Relaxed surfaces of EuPb2Sb2 (P-3m1)

Miller indices refer to the conventional cell with roughly a = 4.5 Å, c = 9.9 Å. A slab's termination, or an adsorbate's site, needn't be the most stable one. Unless it was free, the lattice is the bulk crystal's, which may come from another functional.

A (0001) slab (2 Eu, 4 Pb and 4 Sb atoms, net moment 14 μB), relaxed in r2SCAN+rVV10:
10
Lattice="4.5001 0 0 -2.2501 3.8972 0 0 0 32.4057" pbc="T T F"
Pb 2.25 1.299 7.741
Sb 0 2.598 9.287
Eu 0 0 11.245
Sb 2.25 1.299 13.205
Pb 0 2.598 14.765
Pb 2.25 1.299 17.641
Sb 0 2.598 19.2
Eu 0 0 21.16
Sb 2.25 1.299 23.118
Pb 0 2.598 24.665

A (10-13) slab (5 Eu, 10 Pb and 10 Sb atoms, net moment 35.1 μB), relaxed in r2SCAN+rVV10:
25
Lattice="4.5001 0 0 2.2501 15.3235 0 0 0 27.5496" pbc="T T F"
Pb 4.5 2.334 7.734
Sb 2.25 4.281 8.049
Eu 4.5 6.394 8.818
Sb 2.25 8.705 9.262
Pb 4.5 10.466 10.14
Pb 4.5 14.464 10.304
Sb 4.5 1.144 10.595
Eu 2.25 3.41 11.164
Sb 4.5 5.686 11.905
Pb 2.25 7.731 12.183
Pb 2.25 11.502 12.809
Sb 4.5 13.527 13.179
Eu 4.5 0.456 13.775
Sb 2.25 2.709 14.37
Pb 4.5 4.733 14.741
Pb 4.5 8.504 15.366
Sb 2.25 10.549 15.644
Eu 4.5 12.825 16.385
Sb 2.25 15.091 16.955
Pb 2.25 1.771 17.246
Pb 2.25 5.769 17.41
Sb 4.5 7.53 18.288
Eu 2.25 9.841 18.731
Sb 4.5 11.954 19.5
Pb 2.25 13.901 19.816

A (10-12) slab (4 Eu, 8 Pb and 8 Sb atoms, net moment 28.1 μB), relaxed in r2SCAN+rVV10:
20
Lattice="4.5001 0 0 0 12.6043 0 0 0 25.0287" pbc="T T F"
Sb 2.25 5.489 7.666
Pb 0 3.513 7.814
Sb 2.25 10.099 7.939
Eu 0 7.734 7.981
Pb 0 12 8.455
Pb 2.25 1.003 10.893
Sb 0 3.04 10.852
Eu 2.25 5.362 10.91
Pb 2.25 9.787 11.008
Sb 0 7.73 11.159
Sb 2.25 0.608 13.87
Pb 0 11.156 14.021
Eu 0 2.977 14.118
Pb 0 7.335 14.136
Sb 2.25 5.298 14.177
Pb 2.25 8.943 16.574
Eu 2.25 0.604 17.048
Sb 0 10.844 17.089
Pb 2.25 4.826 17.214
Sb 0 2.85 17.363

A (10-11) slab (3 Eu, 6 Pb and 6 Sb atoms, net moment 21.1 μB), relaxed in r2SCAN+rVV10:
15
Lattice="4.5001 0 0 2.2501 10.6444 0 0 0 24.971" pbc="T T F"
Sb 4.5 0.736 8.191
Pb 2.25 2.695 8.334
Eu 4.5 9.177 8.945
Sb 2.25 6.948 9.289
Pb 4.5 5.102 9.986
Pb 4.5 1.378 11.241
Sb 4.5 10.102 11.972
Eu 2.25 7.791 12.486
Sb 4.5 5.48 12.999
Pb 2.25 3.559 13.73
Pb 4.5 10.479 14.985
Sb 2.25 8.634 15.682
Eu 4.5 6.405 16.026
Pb 4.5 2.242 16.638
Sb 2.25 4.201 16.78

A (20-23) slab (7 Eu, 14 Pb and 14 Sb atoms, net moment 49.2 μB), relaxed in r2SCAN+rVV10:
35
Lattice="4.5001 0 0 2.2501 23.0034 0 0 0 26.4257" pbc="T T F"
Sb 4.5 0.234 7.852
Sb 2.25 18.656 8.225
Eu 4.5 20.92 8.238
Pb 2.25 2.145 8.329
Pb 4.5 16.726 8.66
Sb 2.25 10.879 9.628
Pb 4.5 12.831 9.831
Sb 2.25 6.291 9.921
Eu 4.5 8.555 9.957
Pb 4.5 4.348 10.281
Pb 4.5 0.412 10.943
Sb 4.5 21.386 11.379
Eu 2.25 19.011 11.458
Sb 4.5 16.71 11.728
Pb 2.25 14.697 12.05
Pb 2.25 10.919 12.728
Sb 4.5 8.915 13.103
Eu 2.25 6.55 13.213
Sb 4.5 4.184 13.323
Pb 2.25 2.18 13.698
Pb 4.5 21.406 14.376
Sb 2.25 19.392 14.698
Sb 2.25 14.717 15.047
Eu 4.5 17.092 14.967
Pb 4.5 12.688 15.482
Pb 4.5 8.751 16.145
Eu 4.5 4.544 16.468
Sb 2.25 6.808 16.504
Pb 4.5 0.269 16.595
Sb 2.25 2.221 16.797
Pb 2.25 19.377 17.766
Pb 2.25 10.955 18.097
Eu 2.25 15.183 18.188
Sb 4.5 17.447 18.2
Sb 4.5 12.865 18.574
